Relaxed structures from a DFT study of the aqueous cleavage of the Si-C bond of Si(OH)3-CH2NH2 (a cluster model of a low-k film, as made or after a plasma) by HF; 3 further explicit waters

They can include metastable forms and fragments. Learned potentials proposed many of the starting structures.

The reactants' complex (1 C, 1 F, 14 H, 1 N, 6 O and 1 Si atoms, singlet), relaxed in B3LYP-D4 in a continuum of water:
24
pbc="F F F"
N -0.876 -0.176 -1.558
C -0.531 -1.552 -1.096
Si 0.427 -1.652 0.521
O -0.443 -1.016 1.757
O 0.577 -3.271 0.738
O 1.901 -0.968 0.409
F 2.03 1.565 0.571
O 1.259 1.608 -1.906
O -0.137 1.681 1.92
O -2.303 1.476 0.24
H -0.03 0.421 -1.74
H -1.406 -0.21 -2.437
H 0.052 -2.037 -1.894
H -1.471 -2.116 -0.991
H -0.364 -0.044 1.933
H 1.064 -3.604 1.507
H 1.996 0.033 0.494
H -1.585 1.639 0.897
H -1.468 0.352 -0.872
H 1.998 1.286 -2.443
H -0.04 2.173 2.748
H 0.741 1.743 1.434
H -3.001 1.024 0.739
H 1.61 1.646 -0.971

The products' complex (1 C, 1 F, 14 H, 1 N, 6 O and 1 Si atoms, singlet), relaxed in B3LYP-D4 in a continuum of water:
24
pbc="F F F"
N -1.551 0.104 -1.004
C -1.751 -0.592 -2.295
Si 2.045 -0.08 -0.488
O 0.946 1.027 -0.735
O 3.135 -0.325 -1.702
O 1.501 -1.595 -0.186
F 2.949 0.347 0.811
O -0.855 -1.613 1.186
O 0.05 2.378 1.339
O -0.374 0.299 3.03
H -1.598 -0.557 -0.206
H -2.252 0.837 -0.855
H -1.658 0.133 -3.113
H -2.746 -1.055 -2.318
H -0.98 -1.366 -2.399
H 3.532 0.461 -2.103
H 0.66 -1.68 0.328
H -0.705 -0.972 1.932
H -0.575 0.542 -0.945
H -0.184 1.091 2.458
H 0.443 1.908 0.54
H 0.731 3 1.635
H 0.454 0.127 3.504
H -1.217 -2.418 1.586

An intermediate (1 C, 1 F, 14 H, 1 N, 6 O and 1 Si atoms, singlet), relaxed in B3LYP-D4 in a continuum of water:
24
pbc="F F F"
N -1.903 0.24 -0.622
C -0.743 0.507 -1.524
Si 0.844 1.151 -0.683
O -0.007 1.539 0.827
O 1.844 0.004 0.072
O 1.324 2.763 -0.811
F 1.676 0.795 -2.177
O 1.13 -2.575 -0.576
O -1.238 -2.074 0.819
O -0.518 -0.256 2.769
H -2.786 0.146 -1.137
H -2.003 0.998 0.065
H -0.542 -0.42 -2.077
H -1.061 1.259 -2.261
H 0.24 2.393 1.208
H 1.711 -0.026 1.031
H 1.872 2.934 -1.59
H 1.746 -3.197 -0.161
H -1.748 -0.648 -0.08
H 1.496 -1.679 -0.38
H -0.933 -1.548 1.596
H -0.41 -2.338 0.353
H 0.31 -0.411 3.247
H -0.302 0.442 2.091
